Relaxed surfaces of ScPdTe (F-43m)

Miller indices refer to the conventional cell with roughly a = 6.4 Å. A slab's termination, or an adsorbate's site, needn't be the most stable one. Unless it was free, the lattice is the bulk crystal's, which may come from another functional.

A (111) slab (4 Pd, 4 Sc and 4 Te atoms), relaxed in r2SCAN with the first 6 atoms held:
12
Lattice="4.5362 0 0 -2.2681 3.9285 0 0 0 27.8633" pbc="T T F"
Te 2.268 1.309 11.154
Pd 0 0 12.08
Sc 0 2.619 13.006
Te 0 0 14.858
Pd 0 2.619 15.784
Sc 2.268 1.309 16.709
Te 0 2.619 7.476
Pd 2.268 1.309 8.479
Sc 0 0 9.195
Te 0 2.619 18.513
Pd 2.268 1.309 19.605
Sc 0 0 20.192

A (331) slab (10 Pd, 10 Sc and 10 Te atoms), relaxed in r2SCAN with the first 12 atoms held:
30
Lattice="4.5362 0 0 2.2681 9.8864 0 0 0 29.2494" pbc="T T F"
Pd 2.268 2.602 11.865
Sc 4.536 1.041 12.233
Te 2.268 7.805 12.969
Pd 4.536 6.244 13.337
Sc 2.268 4.683 13.705
Te 2.268 1.561 14.441
Pd 0 0 14.809
Sc 4.536 8.325 15.177
Te 4.536 5.203 15.912
Pd 2.268 3.642 16.28
Sc 4.536 2.081 16.648
Te 2.268 8.846 17.384
Pd 2.268 2.426 7.159
Pd 4.536 3.941 7.933
Sc 4.536 1.442 8.188
Te 2.268 6.744 8.654
Sc 2.268 3.877 9.337
Te 2.268 0.487 10.098
Sc 4.536 7.006 10.514
Pd 2.268 8.846 10.469
Te 4.536 4.222 11.483
Pd 4.536 7.329 17.822
Sc 2.268 5.784 18.119
Te 2.268 2.551 18.809
Pd 4.536 0.995 19.116
Sc 4.536 9.202 19.968
Te 4.536 6.213 20.4
Pd 2.268 4.576 20.515
Sc 4.536 3.095 20.932
Te 4.536 0.156 21.698

A (110) slab (14 Pd, 14 Sc and 14 Te atoms), relaxed in r2SCAN with the first 24 atoms held:
42
Lattice="4.5362 0 0 0 12.8303 0 0 0 30.7767" pbc="T T F"
Sc 0 0 11.986
Pd 2.268 1.604 11.986
Te 0 3.208 11.986
Sc 0 6.415 11.986
Pd 2.268 8.019 11.986
Te 0 9.623 11.986
Te 2.268 0 14.254
Sc 2.268 3.208 14.254
Pd 0 4.811 14.254
Te 2.268 6.415 14.254
Sc 2.268 9.623 14.254
Pd 0 11.227 14.254
Sc 0 0 16.522
Pd 2.268 1.604 16.522
Te 0 3.208 16.522
Sc 0 6.415 16.522
Pd 2.268 8.019 16.522
Te 0 9.623 16.522
Te 2.268 0 18.79
Sc 2.268 3.208 18.79
Pd 0 4.811 18.79
Te 2.268 6.415 18.79
Sc 2.268 9.623 18.79
Pd 0 11.227 18.79
Te 0 3.145 7.541
Pd 2.268 1.536 7.75
Sc 0 0.09 7.775
Pd 0 11.019 9.634
Sc 2.268 3.284 9.719
Te 2.268 6.504 9.67
Sc 2.268 9.557 9.669
Pd 0 4.843 9.82
Te 2.268 12.704 9.85
Te 0 3.079 20.927
Pd 2.268 8.047 20.96
Pd 2.268 1.394 21.145
Sc 0 6.492 21.056
Te 0 9.707 21.108
Sc 0 12.76 21.113
Sc 2.268 3.291 23.006
Pd 0 4.738 23.024
Te 2.268 6.345 23.236
